Relaxed structures from a DFT study of an adlayer of Cp on Sc/Si-terminated ScSi(010) (axes c < a < b)

They can include metastable forms and reference structures, such as a clean host or a free molecule. Learned potentials proposed many of the starting structures, and made any amorphous part.

A slab (C55H55Sc44Si44), relaxed in rev-vdW-DF2 with the first 44 atoms held:
198
Lattice="13.552 0 0 -4.034 11.804 0 0 0 27.5" pbc="T T F"
Sc 0.741 0.536 6
Sc 8.998 1.61 6
Sc 3.703 2.683 6
Sc 11.96 3.756 6
Sc 6.666 4.829 6
Sc 1.371 5.902 6
Sc 9.628 6.975 6
Sc 4.334 8.048 6
Sc -0.961 9.121 6
Sc 7.296 10.194 6
Sc 2.001 11.267 6
Si 3.388 0 6.562
Si 11.645 1.073 6.562
Si 6.35 2.146 6.562
Si 1.056 3.219 6.562
Si 9.313 4.292 6.562
Si 4.018 5.365 6.562
Si -1.276 6.439 6.562
Si 6.981 7.512 6.562
Si 1.686 8.585 6.562
Si 9.943 9.658 6.562
Si 4.649 10.731 6.562
Si 10.164 0 8.182
Si 4.869 1.073 8.182
Si -0.425 2.146 8.182
Si 7.832 3.219 8.182
Si 2.537 4.292 8.182
Si 10.794 5.365 8.182
Si 5.5 6.439 8.182
Si 0.205 7.512 8.182
Si 8.462 8.585 8.182
Si 3.167 9.658 8.182
Si -2.127 10.731 8.182
Sc 7.517 0.536 8.744
Sc 2.222 1.61 8.744
Sc 10.479 2.683 8.744
Sc 5.184 3.756 8.744
Sc -0.11 4.829 8.744
Sc 8.147 5.902 8.744
Sc 2.852 6.975 8.744
Sc -2.442 8.048 8.744
Sc 5.815 9.121 8.744
Sc 0.52 10.194 8.744
Sc 8.777 11.267 8.744
Sc 4.868 1.06 10.942
Sc -0.428 2.138 10.943
Sc 7.841 3.22 10.929
Sc 2.534 4.291 10.923
Sc 10.784 5.37 10.932
Sc 5.496 6.446 10.928
Sc 0.204 7.524 10.941
Sc 8.464 8.594 10.944
Sc 3.163 9.659 10.96
Sc -2.126 10.726 10.962
Sc 6.138 11.799 10.956
Si 7.525 0.528 11.507
Si 2.219 1.596 11.491
Si 10.48 2.68 11.488
Si 5.187 3.755 11.478
Si -0.119 4.829 11.476
Si 8.142 5.912 11.479
Si 2.854 6.984 11.492
Si -2.444 8.054 11.507
Si 5.811 9.121 11.504
Si 0.518 10.194 11.529
Si 8.784 11.267 11.527
Si 1.362 5.904 13.047
Si 0.745 0.545 13.116
Si 9.013 1.619 13.094
Si 3.692 2.679 13.057
Si 11.943 3.764 13.067
Si 6.665 4.842 13.068
Si 9.612 6.971 13.079
Si 4.332 8.034 13.104
Si -0.971 9.111 13.113
Si 7.291 10.179 13.095
Si 1.997 11.272 13.113
Sc 6.372 2.166 13.67
Sc 1.072 3.239 13.703
Sc 9.303 4.307 13.718
Sc 4.037 5.348 13.684
Sc -1.253 6.423 13.714
Sc 7.002 7.522 13.703
Sc 11.643 1.089 13.805
Sc 1.669 8.579 13.824
Sc 9.934 9.648 13.832
Sc 4.639 10.717 13.819
Sc -0.654 11.803 13.836
H 4.942 2.199 15.199
H 2.568 5.471 15.214
H 7.052 11.445 15.229
H -0.351 3.42 15.272
H 10.847 6.459 15.274
H 3.957 9.341 15.334
H 8.471 0.361 15.375
H 7.836 4.432 15.361
H 6.488 6.338 15.438
H 1.152 7.172 15.425
H 1.309 10.021 15.4
H -1.164 10.335 15.411
H 9.737 11.105 15.402
H 2.98 1.373 15.476
H 11.105 2.48 15.471
H 9.377 8.265 15.462
C 5.806 2.219 15.901
C 3.398 5.324 15.939
C 11.421 0.3 16.049
C 0.502 3.346 15.982
C -1.859 6.303 15.984
H 6.469 9.039 16.055
C 4.284 10.01 16.146
C 3.237 0.62 16.244
C 11.371 1.703 16.207
C 8.579 4.347 16.18
H 4.104 7.418 16.197
C 1.393 7.892 16.227
C 1.473 9.29 16.21
C 9.91 10.361 16.199
C -0.932 11.032 16.231
C 4.58 11.391 16.15
H 6.067 0.047 16.319
C 6.852 6.886 16.323
C 9.664 8.981 16.251
H 0.486 1.167 16.396
H 8.595 2.179 16.367
H -1.285 8.416 16.417
H 5.64 4.347 16.472
H 11.208 4.22 16.582
H 0.538 5.482 16.604
C 3.947 6.441 16.631
C 6.104 1.061 16.689
H 2.897 3.285 16.671
C 6.749 8.194 16.685
C 0.658 2.166 16.771
C 8.792 3.149 16.81
C 5.836 3.333 16.792
C -1.422 7.411 16.789
C 3.261 4.276 16.897
C 0.663 4.446 16.879
C 11.604 5.184 16.866
H 9.371 6.237 16.902
C 8.691 5.438 17.215
C 7.631 11.531 17.326
C 7.303 6.083 17.505
C 4.371 9.549 17.491
H 7.663 10.473 17.522
C -3.355 10.799 17.537
C 4.868 11.757 17.495
C 3.512 1.013 17.598
C 11.643 1.979 17.576
C 1.547 7.468 17.592
C 9.814 8.576 17.616
C 1.673 9.73 17.559
C -0.76 10.565 17.583
H 6.609 5.273 17.747
H 0.915 0.003 17.835
H 9.216 0.929 17.823
H 4.199 8.538 17.824
H 3.716 2.022 17.927
H 1.565 6.447 17.939
H -0.858 9.544 17.916
H 1.87 10.743 17.873
C 6.402 1.481 17.994
H 11.77 2.961 18.01
C 4.213 6.054 17.964
H 9.73 7.573 17.999
C 0.974 2.534 18.09
C 6.225 2.879 18.058
C 3.787 4.735 18.13
C -1.216 6.955 18.1
C 7.012 8.302 18.121
C 9.175 3.374 18.187
C 0.969 3.933 18.164
C -1.561 5.59 18.152
C 11.791 0.768 18.256
C 4.724 10.63 18.304
C 9.166 4.705 18.428
C 1.702 8.597 18.388
C 10.101 9.693 18.39
C -0.531 11.686 18.401
C 7.318 7.084 18.61
H 4.666 6.68 18.73
H 6.945 9.22 18.694
H 6.694 0.838 18.821
H 1.169 1.853 18.916
H 9.409 2.594 18.907
H 6.391 3.491 18.943
H -0.864 7.554 18.936
H 3.862 4.144 19.04
H -1.491 4.949 19.029
H 1.164 4.53 19.053
H 12.044 0.655 19.31
H 9.402 5.197 19.369
H 4.903 10.59 19.379
H 1.882 8.602 19.462
H -3.247 9.696 19.46
H -0.324 11.657 19.47
H 7.574 6.845 19.642

A slab (C55H55Sc44Si44), relaxed in rev-vdW-DF2 with the first 44 atoms held:
198
Lattice="13.552 0 0 -4.034 11.804 0 0 0 27.5" pbc="T T F"
Sc 0.741 0.536 6
Sc 8.998 1.61 6
Sc 3.703 2.683 6
Sc 11.96 3.756 6
Sc 6.666 4.829 6
Sc 1.371 5.902 6
Sc 9.628 6.975 6
Sc 4.334 8.048 6
Sc -0.961 9.121 6
Sc 7.296 10.194 6
Sc 2.001 11.267 6
Si 3.388 0 6.562
Si 11.645 1.073 6.562
Si 6.35 2.146 6.562
Si 1.056 3.219 6.562
Si 9.313 4.292 6.562
Si 4.018 5.365 6.562
Si -1.276 6.439 6.562
Si 6.981 7.512 6.562
Si 1.686 8.585 6.562
Si 9.943 9.658 6.562
Si 4.649 10.731 6.562
Si 10.164 0 8.182
Si 4.869 1.073 8.182
Si -0.425 2.146 8.182
Si 7.832 3.219 8.182
Si 2.537 4.292 8.182
Si 10.794 5.365 8.182
Si 5.5 6.439 8.182
Si 0.205 7.512 8.182
Si 8.462 8.585 8.182
Si 3.167 9.658 8.182
Si -2.127 10.731 8.182
Sc 7.517 0.536 8.744
Sc 2.222 1.61 8.744
Sc 10.479 2.683 8.744
Sc 5.184 3.756 8.744
Sc -0.11 4.829 8.744
Sc 8.147 5.902 8.744
Sc 2.852 6.975 8.744
Sc -2.442 8.048 8.744
Sc 5.815 9.121 8.744
Sc 0.52 10.194 8.744
Sc 8.777 11.267 8.744
Sc 4.869 1.081 10.943
Sc 2.513 4.285 10.932
Sc 10.765 5.36 10.92
Sc 5.485 6.435 10.946
Sc 0.198 7.52 10.883
Sc 3.201 9.655 10.924
Sc -0.439 2.135 10.983
Sc 7.815 3.208 10.962
Sc 8.467 8.59 10.96
Sc -2.123 10.733 10.955
Sc 6.158 11.802 10.987
Si 0.553 10.205 11.445
Si 7.531 0.529 11.495
Si 2.196 1.592 11.492
Si 5.171 3.764 11.495
Si -0.142 4.839 11.451
Si 8.114 5.883 11.507
Si 2.844 6.971 11.462
Si -2.454 8.051 11.494
Si 5.848 9.127 11.529
Si 10.461 2.685 11.563
Si 8.798 11.253 11.593
Si 3.659 2.692 13.021
Si 1.308 5.941 13.038
Si 9.597 6.949 13.049
Si -0.896 9.134 13.015
Si 8.949 1.594 13.129
Si 11.972 3.827 13.087
Si 4.318 8.02 13.075
Si 2.033 11.237 13.1
Si 0.786 0.523 13.172
Si 6.62 4.814 13.156
Si 7.337 10.17 13.207
Sc 1.685 8.574 13.537
Sc -1.317 6.494 13.583
Sc 3.465 0.009 13.733
Sc 6.262 2.097 13.728
Sc 3.886 5.33 13.749
Sc 6.969 7.503 13.712
Sc 4.67 10.703 13.717
Sc 1.068 3.277 13.754
Sc 9.31 4.291 13.835
Sc 11.664 1.149 13.897
Sc 10.127 9.52 13.979
H 5.372 7.436 15.348
H 4.954 2.866 15.507
H 8.866 5.844 15.467
H 2.94 1.242 15.604
H 0.79 4.766 15.585
H 3.81 8.979 15.569
H 2.864 6.345 15.744
H -2.145 7.004 15.794
C 3.946 0.918 15.929
C 5.069 1.835 15.883
C 12.5 2.275 15.948
C 11.117 2.558 15.88
H 7.509 3.54 15.877
H 10.703 3.56 15.858
C 1.769 4.386 15.925
C -2.54 8.026 15.855
H -0.7 9.287 15.909
H 3.355 11.586 15.934
C 10.418 1.348 16.042
H -0.282 3.038 16
C 2.908 5.282 16.038
C -1.778 9.208 15.998
H 9.341 1.254 16.062
C 9.651 8.347 16.136
C 11.364 0.311 16.21
C 12.658 0.888 16.173
C 9.137 5.061 16.189
C 6.118 7.365 16.16
H 8.832 7.643 16.235
H 0.053 0.387 16.296
H 6.401 5.212 16.285
C -2.66 10.267 16.299
C 4.182 9.608 16.386
C 9.584 9.726 16.407
H 7.07 11.074 16.351
C 8.362 3.889 16.462
H -2.365 11.288 16.517
C 3.951 10.931 16.577
C 6.531 6.195 16.721
H 8.705 10.266 16.727
H 6.924 9.291 16.776
C 5.937 1.481 16.938
C 1.961 3.354 16.882
C 4.181 0.032 17.01
H 1.281 2.531 17.091
C 3.735 4.766 17.061
H 6.846 2.006 17.204
H 0.114 6.779 17.227
C 6.309 8.464 17.168
C 10.01 5.262 17.303
H -0.523 11.064 17.377
C 3.172 3.574 17.548
H 4.632 5.231 17.454
H 10.686 6.097 17.46
H 0.919 9.306 17.521
C 5.405 0.366 17.607
C 4.931 9.057 17.568
C 8.773 3.393 17.71
C 4.52 11.33 17.868
C 7.112 6.446 18.03
C 0.758 7.176 18.012
H 4.343 8.25 18.049
H 8.383 2.521 18.228
C 9.785 4.232 18.22
H -1 4.732 18.192
C 1.162 8.46 18.164
H 8.531 0.535 18.27
H 3.623 2.916 18.29
C 6.996 7.767 18.305
C 5.067 10.251 18.465
H 1.824 11.651 18.45
H 7.571 5.676 18.648
H 2.058 5.605 18.661
H 1.777 1.342 18.849
H 10.013 8.433 18.899
C -0.453 4.496 19.103
C 1.345 6.332 19.108
H -3.723 10.943 19.065
H 10.32 4.086 19.156
H 7.367 8.279 19.193
H 12.7 2.367 19.358
C 1.999 8.559 19.361
H 5.568 10.227 19.431
C 1.903 0.547 19.581
C -0.378 3.287 19.705
H 2.453 9.482 19.722
C -2.88 11.231 19.69
C 10.475 8.158 19.847
H -1.107 9.01 19.827
C 0.31 5.505 19.913
C 2.11 7.334 19.926
H 9.503 6.27 20.345
H -0.414 6.225 20.351
C -1.986 8.957 20.505
C 2.925 0.549 20.63
C 10.221 7.054 20.586
H 3.667 1.336 20.764
H 2.667 7.08 20.826
C 0.454 3.399 20.903
C -2.39 10.418 20.858
C 0.883 4.676 21.03
C -1.245 11.241 21.386
H 0.684 2.573 21.576
H -3.193 10.352 21.621
C -1.656 8.139 21.725
H 1.504 5.078 21.829
C 11.099 7.047 21.759
H -0.637 10.954 22.241
H 11.108 6.267 22.52
H -0.892 8.413 22.45
